Relaxed surfaces of BaPd3Au2 (Cmmm)

Miller indices refer to the conventional cell with roughly a = 5.7 Å, b = 9.6 Å, c = 4.5 Å. A slab's termination, or an adsorbate's site, needn't be the most stable one. Unless it was free, the lattice is the bulk crystal's, which may come from another functional.

A (110) slab (12 Au, 6 Ba and 18 Pd atoms), relaxed in r2SCAN:
36
Lattice="7.1643 0 0 1.5259 6.9999 0 0 0 30.3943" pbc="T T F"
Au 2.973 5.303 8.01
Ba 6.508 5.175 8.224
Pd 0.132 0.113 9.603
Pd 4.256 3.421 9.576
Au 4.752 0.847 10.324
Pd 6.773 2.653 10.393
Au 1.814 4.419 10.391
Pd 4.081 6.086 10.369
Pd 2.161 1.732 10.797
Pd 6.513 5.244 11.283
Ba 4.306 3.445 12.729
Ba 0.018 0.03 12.797
Au 3.469 0.058 12.756
Au 0.82 3.395 12.777
Pd 6.488 5.227 14.286
Pd 2.226 1.791 14.531
Pd 4.691 0.805 15.179
Au 6.818 2.607 15.197
Pd 1.782 4.409 15.216
Au 3.999 6.107 15.197
Pd 4.247 3.423 15.863
Pd 8.675 6.986 16.108
Au 5.653 1.818 17.618
Au 3.003 5.156 17.639
Ba 6.455 5.184 17.598
Ba 2.167 1.769 17.665
Pd 8.65 6.97 19.111
Pd 4.312 3.482 19.597
Au 4.659 0.795 20.003
Pd 6.863 2.561 20.002
Pd 3.917 6.128 20.025
Au 1.72 4.367 20.071
Pd 2.217 1.793 20.818
Pd 6.34 5.101 20.791
Ba 7.129 0.039 22.171
Au 5.025 6.91 22.384

A (110) slab (6 Au, 3 Ba and 9 Pd atoms), relaxed in r2SCAN with the first 6 atoms held:
18
Lattice="4.4942 0 0 0 5.5794 0 0 0 28.7429" pbc="T T F"
Ba 0 0 12.765
Au 2.247 2.79 12.765
Pd 0 2.821 14.416
Au 2.247 1.366 15.197
Pd 2.247 4.156 15.197
Pd 0 5.49 15.978
Au 2.247 0.111 7.878
Ba 0 2.87 7.969
Pd 0 0.1 9.48
Pd 2.247 1.461 10.304
Au 2.247 4.253 10.343
Pd 0 2.803 11.048
Ba 0 2.733 17.583
Au 2.247 5.554 17.642
Pd 0 5.493 19.657
Pd 2.247 1.295 20.011
Au 2.247 4.042 20.033
Pd 0 2.633 20.519

A (131) slab (20 Au, 10 Ba and 30 Pd atoms), relaxed in r2SCAN:
60
Lattice="7.2092 0 0 -1.1959 14.2786 0 0 0 27.6503" pbc="T T F"
Au 6.875 0.385 8.216
Ba 4.436 2.622 8.944
Ba 3.837 9.728 8.997
Pd 0.712 2.675 9.106
Au 4.133 6.286 9.121
Au 3.469 13.376 9.095
Pd 2.175 0.331 9.246
Pd 0.109 9.718 9.158
Pd 5.937 12.119 9.193
Pd 6.576 5.131 9.265
Pd 1.542 7.414 9.255
Au 1.93 4.871 10.227
Au 1.312 11.998 10.177
Pd 2.288 2.348 11.31
Pd 1.679 9.49 11.327
Pd 4.46 4.746 11.405
Pd 3.828 11.872 11.414
Au -0.257 3.551 11.497
Pd 3 7.119 11.495
Ba -0.593 7.169 11.511
Au -0.861 10.697 11.505
Pd 2.386 14.232 11.5
Ba -1.191 14.275 11.517
Au 4.705 2.27 12.615
Au 4.107 9.411 12.628
Au 2.502 0.986 13.823
Ba 2.204 4.545 13.825
Pd 5.808 4.545 13.825
Pd 4.424 6.89 13.767
Au 1.905 8.104 13.827
Ba 1.606 11.684 13.825
Pd 5.21 11.684 13.825
Pd 3.818 14.035 13.773
Pd -0.017 2.2 13.884
Pd -0.606 9.333 13.877
Au -0.298 6.819 15.035
Au -0.896 13.957 15.022
Ba 5.001 1.921 16.139
Pd 0.826 9.136 16.15
Ba 4.402 9.093 16.133
Au 4.072 12.672 16.145
Pd 1.407 1.971 16.156
Pd -0.053 4.344 16.245
Au 4.664 5.539 16.153
Pd -0.617 11.496 16.237
Pd 2.12 6.742 16.341
Pd 1.532 13.878 16.324
Au 2.478 4.219 17.423
Au 1.9 11.37 17.474
Pd 2.866 1.676 18.395
Pd 5.041 3.959 18.386
Pd 2.232 8.759 18.404
Au 0.274 2.804 18.53
Pd 3.695 6.415 18.545
Pd 4.483 11.249 18.458
Pd 3.103 13.65 18.492
Au -0.257 9.993 18.556
Ba -0.028 6.467 18.707
Ba -0.625 13.64 18.653
Au 4.741 8.705 19.434

A (221) slab (20 Au, 10 Ba and 30 Pd atoms), relaxed in r2SCAN:
60
Lattice="10.5793 0 0 -2.8816 10.7803 0 0 0 26.4959" pbc="T T F"
Ba 7.493 10.72 8.039
Pd 2.31 9.38 8.836
Pd 3.733 3.953 8.894
Au -0.345 8.75 8.949
Au 7.151 0.575 9.043
Au 1.143 3.11 8.959
Pd 6.366 3.177 9.046
Au 5.642 5.967 9.045
Pd 4.957 8.6 9.018
Pd 9.014 2.559 9.394
Pd 7.582 7.87 9.414
Ba 2.298 6.453 9.825
Ba 3.877 1.087 10.027
Pd 7.801 4.981 10.445
Pd 6.256 10.296 10.706
Au 0.396 1.545 11.137
Pd -0.294 4.218 11.112
Au -1.021 6.945 11.086
Pd -1.745 9.62 11.122
Au 5.132 4.244 11.232
Au 3.616 9.605 11.196
Pd 2.375 3.62 11.402
Pd 0.921 8.949 11.422
Ba 7.649 2.087 12.2
Ba 6.194 7.378 12.202
Pd 0.955 5.975 12.708
Pd 2.369 0.557 12.8
Au 4.25 2.557 13.25
Pd 3.536 5.247 13.248
Au 8.826 5.247 13.248
Au 2.822 7.936 13.246
Pd 2.095 10.637 13.248
Au 7.385 10.637 13.248
Pd 4.703 9.937 13.696
Pd 6.117 4.518 13.788
Ba 0.878 3.116 14.294
Ba -0.577 8.406 14.295
Pd 6.151 1.544 15.074
Pd 4.697 6.874 15.094
Au 3.456 0.888 15.3
Au 1.94 6.249 15.264
Pd 8.817 0.874 15.374
Au 8.093 3.548 15.41
Pd 7.366 6.276 15.384
Au 6.676 8.948 15.358
Pd 0.816 0.198 15.79
Pd -0.729 5.513 16.051
Ba 3.195 9.406 16.468
Ba 4.774 4.04 16.671
Pd -0.51 2.623 17.082
Pd -1.942 7.934 17.101
Au 7.416 1.743 17.547
Pd 2.115 1.893 17.478
Au 1.43 4.526 17.451
Pd 0.706 7.316 17.45
Au 5.929 7.383 17.536
Au -0.079 9.918 17.453
Pd 3.338 6.54 17.602
Pd 4.761 1.113 17.66
Ba 7.276 10.554 18.457

A (010) slab (6 Au, 3 Ba and 9 Pd atoms), relaxed in r2SCAN with the first 6 atoms held:
18
Lattice="4.4942 0 0 0 5.6368 0 0 0 28.6995" pbc="T T F"
Pd 2.247 0 12.715
Ba 0 2.818 12.715
Pd 0 0 14.261
Au 2.247 1.409 15.123
Au 2.247 4.228 15.123
Pd 0 2.818 15.984
Pd 2.247 2.818 7.928
Ba 0 0 7.999
Pd 0 2.818 9.398
Au 2.247 1.407 10.306
Au 2.247 4.23 10.306
Pd 0 0 11.135
Ba 0 0 17.469
Pd 2.247 2.818 17.54
Pd 0 2.818 19.31
Au 2.247 1.396 19.921
Au 2.247 4.241 19.921
Pd 0 0 20.408

A (201) slab (20 Au, 10 Ba and 30 Pd atoms), relaxed in r2SCAN:
60
Lattice="7.1643 0 0 -1.3833 14.2617 0 0 0 27.7387" pbc="T T F"
Pd -0.99 13.906 8.132
Ba 1.447 11.746 8.901
Ba 2.136 4.503 8.966
Au 2.488 0.926 9.141
Au 5.78 4.566 9.113
Au 1.805 8.062 9.096
Au 5.105 11.687 9.125
Pd -0.053 2.091 9.191
Pd 4.371 6.887 9.241
Pd 3.713 14.108 9.222
Pd -0.64 9.226 9.267
Pd 3.962 9.412 10.216
Pd 4.625 2.304 10.255
Pd 1.466 9.651 11.339
Pd 2.167 2.493 11.407
Pd 4.196 4.762 11.367
Pd 3.484 11.85 11.373
Au 3.618 0.046 11.539
Au 6.786 3.54 11.513
Ba -0.668 7.115 11.51
Au 2.898 7.185 11.52
Au 6.063 10.664 11.544
Ba -1.348 14.224 11.517
Pd 1.816 4.861 12.668
Pd 1.112 11.99 12.668
Pd 6.523 4.969 13.849
Pd 2.167 0.149 13.89
Au 0.763 2.559 13.869
Ba 4.345 2.559 13.869
Au 4 6.144 13.865
Pd 1.463 7.286 13.852
Au 0.071 9.69 13.869
Ba 3.653 9.69 13.869
Pd 5.844 12.094 13.887
Au 3.307 13.236 13.873
Pd 6.874 0.257 15.071
Pd 6.195 7.39 15.07
Au 1.904 1.578 16.226
Au 5.072 5.072 16.2
Ba 1.49 5.155 16.221
Au 1.244 8.716 16.194
Au 4.409 12.194 16.219
Ba 0.81 12.265 16.229
Pd 6.523 2.625 16.332
Pd 4.494 0.356 16.371
Pd 3.822 7.529 16.366
Pd 5.841 9.728 16.399
Pd 4.065 2.814 17.484
Pd 3.345 9.968 17.522
Pd 1.579 3.027 18.548
Pd 3.594 5.271 18.517
Pd 0.783 10.154 18.472
Pd 2.936 12.493 18.498
Au 2.911 0.552 18.626
Au 6.202 4.192 18.597
Au 2.202 7.693 18.614
Au 5.502 11.318 18.642
Ba 6.554 0.615 18.772
Ba 5.86 7.634 18.838
Pd 1.133 5.474 19.607

A (041) slab (20 Au, 10 Ba and 30 Pd atoms), relaxed in r2SCAN:
60
Lattice="10.5793 0 0 3.0034 10.8663 0 0 0 26.4112" pbc="T T F"
Ba 10.49 0.03 8.108
Pd 5.223 1.46 8.829
Pd 6.737 6.931 8.881
Pd 2.562 2.068 8.984
Au 7.899 2.23 9.008
Au 8.596 4.889 9.017
Au 9.393 7.68 9.01
Pd 4.145 7.778 8.99
Au 10.155 10.325 9.002
Pd 10.525 2.97 9.367
Pd 12.026 8.351 9.365
Ba 5.222 4.402 9.807
Ba 6.854 9.802 10.006
Pd 10.696 5.813 10.579
Pd 9.088 0.407 10.793
Au 1.937 3.85 11.044
Au 2.695 6.569 11.048
Au 1.169 1.137 11.113
Pd 6.477 1.133 11.142
Au 3.434 9.287 11.118
Pd 8.052 6.55 11.185
Pd 3.864 1.881 11.349
Pd 5.375 7.259 11.354
Ba 9.137 3.378 12.154
Ba 10.636 8.697 12.166
Pd 3.868 4.779 12.768
Pd 5.344 10.224 12.883
Au 5.007 0.078 13.206
Pd 10.297 0.078 13.206
Au 5.762 2.798 13.196
Au 6.509 5.511 13.206
Pd 11.799 5.511 13.206
Au 7.256 8.224 13.216
Pd 7.674 0.799 13.529
Pd 9.15 6.244 13.644
Ba 2.382 2.325 14.245
Ba 3.881 7.645 14.257
Pd 7.643 3.764 15.057
Pd 9.154 9.141 15.062
Pd 4.965 4.473 15.226
Au 9.583 1.735 15.293
Pd 6.541 9.889 15.27
Au 11.848 9.886 15.298
Au 10.322 4.453 15.363
Au 11.081 7.173 15.367
Pd 3.93 10.615 15.618
Pd 2.321 5.21 15.833
Ba 6.164 1.22 16.405
Ba 7.795 6.62 16.604
Pd 0.992 2.672 17.047
Pd 2.493 8.053 17.044
Au 2.863 0.697 17.409
Pd 8.873 3.245 17.421
Au 3.625 3.343 17.401
Au 4.422 6.133 17.394
Au 5.119 8.792 17.403
Pd 10.456 8.954 17.427
Pd 6.281 4.092 17.53
Pd 7.794 9.563 17.582
Ba 10.103 0.127 18.304

A (100) slab (10 Au, 5 Ba and 15 Pd atoms), relaxed in r2SCAN:
30
Lattice="4.4942 0 0 0 9.6304 0 0 0 29.8921" pbc="T T F"
Au 2.247 7.226 8.023
Pd 0 6.262 9.226
Ba 0 9.594 9.294
Pd 0 3.354 9.523
Pd 2.247 4.806 9.461
Au 2.247 2.381 10.657
Au 2.247 7.2 10.779
Pd 0 1.598 12.011
Pd 2.247 0.015 12.082
Pd 0 8.142 12.088
Ba 0 4.848 12.18
Au 2.247 2.369 13.534
Au 2.247 7.255 13.555
Ba 0 0 14.946
Pd 0 3.208 14.946
Pd 2.247 4.798 14.946
Pd 0 6.35 14.946
Au 2.247 7.255 16.337
Au 2.247 2.369 16.359
Ba 0 4.848 17.712
Pd 2.247 0.015 17.81
Pd 0 8.142 17.804
Pd 0 1.598 17.881
Au 2.247 7.2 19.113
Au 2.247 2.381 19.235
Pd 0 3.354 20.369
Pd 2.247 4.806 20.431
Ba 0 9.594 20.599
Pd 0 6.262 20.666
Au 2.247 7.226 21.869

A (111) slab (20 Au, 10 Ba and 30 Pd atoms), relaxed in r2SCAN with the first 32 atoms held:
60
Lattice="7.1643 0 0 2.9092 10.3156 0 0 0 32.3056" pbc="T T F"
Pd 2.889 4.175 12.261
Pd 7.926 9.333 12.261
Ba 2.819 1.163 13.382
Au 6.401 1.163 13.382
Pd 5.338 3.742 13.382
Au 4.274 6.321 13.382
Ba 7.856 6.321 13.382
Pd 3.21 8.9 13.382
Pd 7.786 3.309 14.502
Pd 5.659 8.466 14.502
Au 3.165 4.323 15.032
Au 8.202 9.481 15.032
Pd 0.671 0.18 15.562
Pd 5.708 5.338 15.562
Au 2.056 2.326 16.683
Ba 5.638 2.326 16.683
Pd 8.157 4.905 16.683
Ba 3.511 7.484 16.683
Au 7.093 7.484 16.683
Pd 6.029 10.063 16.683
Pd 3.441 4.471 17.803
Pd 8.478 9.629 17.803
Au 0.948 0.328 18.333
Au 5.984 5.486 18.333
Pd 3.491 1.343 18.863
Pd 8.527 6.501 18.863
Pd 5.939 0.91 19.984
Ba 1.293 3.489 19.984
Au 4.876 3.489 19.984
Pd 3.812 6.068 19.984
Au 2.748 8.647 19.984
Ba 6.33 8.647 19.984
Pd 7.129 6.079 8.142
Au 2.516 7.179 8.474
Au 4.703 2.033 8.556
Pd 7.093 3.241 9.021
Pd 5.038 8.006 9.072
Ba 7.177 0.059 9.839
Ba 4.922 5.117 10.04
Pd 2.439 2.534 10.066
Pd 7.533 7.771 10.126
Au 6.409 10.303 10.05
Au 1.464 5.172 10.172
Pd 4.935 2.095 11.25
Pd 2.868 7.421 11.166
Au 7.489 3.13 11.737
Au 5.388 8.326 11.763
Pd 1.199 0.503 21.081
Pd 6.179 5.611 21.181
Au 8.78 6.649 21.536
Au 3.818 1.494 21.672
Pd 6.392 2.544 22.128
Pd 4.181 7.483 22.335
Au 5.58 9.719 23.124
Pd 1.67 2.068 23.22
Ba 9.121 9.828 23.243
Au 7.79 4.593 23.265
Pd 6.732 7.265 23.263
Ba 4.141 4.485 23.352
Pd 2.113 6.762 24.128

A (130) slab (10 Au, 5 Ba and 15 Pd atoms), relaxed in r2SCAN with the first 10 atoms held:
30
Lattice="4.4942 0 0 0 9.7302 0 0 0 29.7475" pbc="T T F"
Pd 0 1.684 12.136
Pd 2.247 2.449 13.479
Au 2.247 7.314 13.479
Pd 0 3.214 14.822
Ba 0 0 14.874
Au 2.247 4.865 14.874
Pd 0 6.516 14.925
Au 2.247 2.416 16.268
Pd 2.247 7.281 16.268
Pd 0 8.046 17.612
Au 2.247 7.453 8.032
Ba 0 0.026 9.29
Pd 0 6.474 9.254
Au 2.247 4.898 9.386
Pd 0 3.394 9.536
Au 2.247 2.447 10.673
Pd 2.247 7.352 10.718
Pd 0 8.174 12.019
Au 2.247 0.04 12.06
Ba 0 4.948 12.134
Ba 0 4.85 17.638
Au 2.247 9.69 17.667
Pd 0 1.591 17.787
Au 2.247 7.257 19.037
Pd 2.247 2.334 19.074
Pd 0 3.202 20.205
Au 2.247 4.713 20.404
Pd 0 6.25 20.526
Ba 0 9.577 20.468
Pd 2.247 7.199 21.682

A (021) slab (20 Au, 10 Ba and 30 Pd atoms), relaxed in r2SCAN:
60
Lattice="7.1643 0 0 -2.7293 10.3647 0 0 0 32.2275" pbc="T T F"
Pd -0.332 3.198 8.001
Pd 2.052 2.18 8.674
Pd 4.31 7.36 8.684
Ba 7.114 0.021 9.42
Ba 2.188 5.189 9.406
Au 4.65 2.587 9.506
Au 5.774 5.196 9.518
Au -0.297 7.845 9.587
Au 0.767 10.353 9.581
Pd 2.263 8.219 10.496
Pd 0.044 3.055 10.618
Pd 2.524 2.025 11.248
Pd 4.719 7.134 11.251
Pd 0.06 6.096 11.739
Pd 5.001 0.934 11.751
Au 0.345 1.381 12.828
Au 1.447 3.981 12.846
Ba 5.017 3.984 12.811
Au 2.547 6.572 12.807
Ba 0.086 9.157 12.818
Au 3.666 9.161 12.79
Pd 2.876 1.833 13.906
Pd 5.071 7.027 13.916
Pd 5.332 0.78 14.461
Pd 0.381 5.971 14.462
Pd 2.849 4.936 15.068
Pd -2.116 10.079 15.06
Au 3.157 0.182 16.114
Ba 0.692 2.77 16.114
Au 4.274 2.77 16.114
Au 5.39 5.358 16.114
Au -0.673 7.952 16.114
Ba 2.909 7.952 16.114
Pd 5.699 0.603 17.16
Pd 0.77 5.825 17.168
Pd 3.215 4.759 17.767
Pd -1.727 9.933 17.766
Pd 5.672 3.706 18.321
Pd 0.748 8.877 18.312
Au -0.063 1.558 19.381
Ba 3.53 1.555 19.417
Au 1.038 4.158 19.399
Ba -1.431 6.747 19.409
Au 2.152 6.743 19.438
Au 3.271 9.332 19.42
Pd 3.546 4.605 20.476
Pd -1.406 9.808 20.488
Pd 6.023 3.514 20.979
Pd 1.099 8.77 20.976
Pd 1.339 2.484 21.61
Pd 3.556 7.685 21.732
Au 5.051 5.551 22.647
Au -1.049 8.059 22.64
Au 2.774 0.343 22.71
Au 3.897 2.952 22.721
Ba 6.359 0.35 22.821
Ba 1.433 5.518 22.808
Pd 1.509 8.544 23.543
Pd -0.669 3.359 23.553
Pd 1.716 2.341 24.226
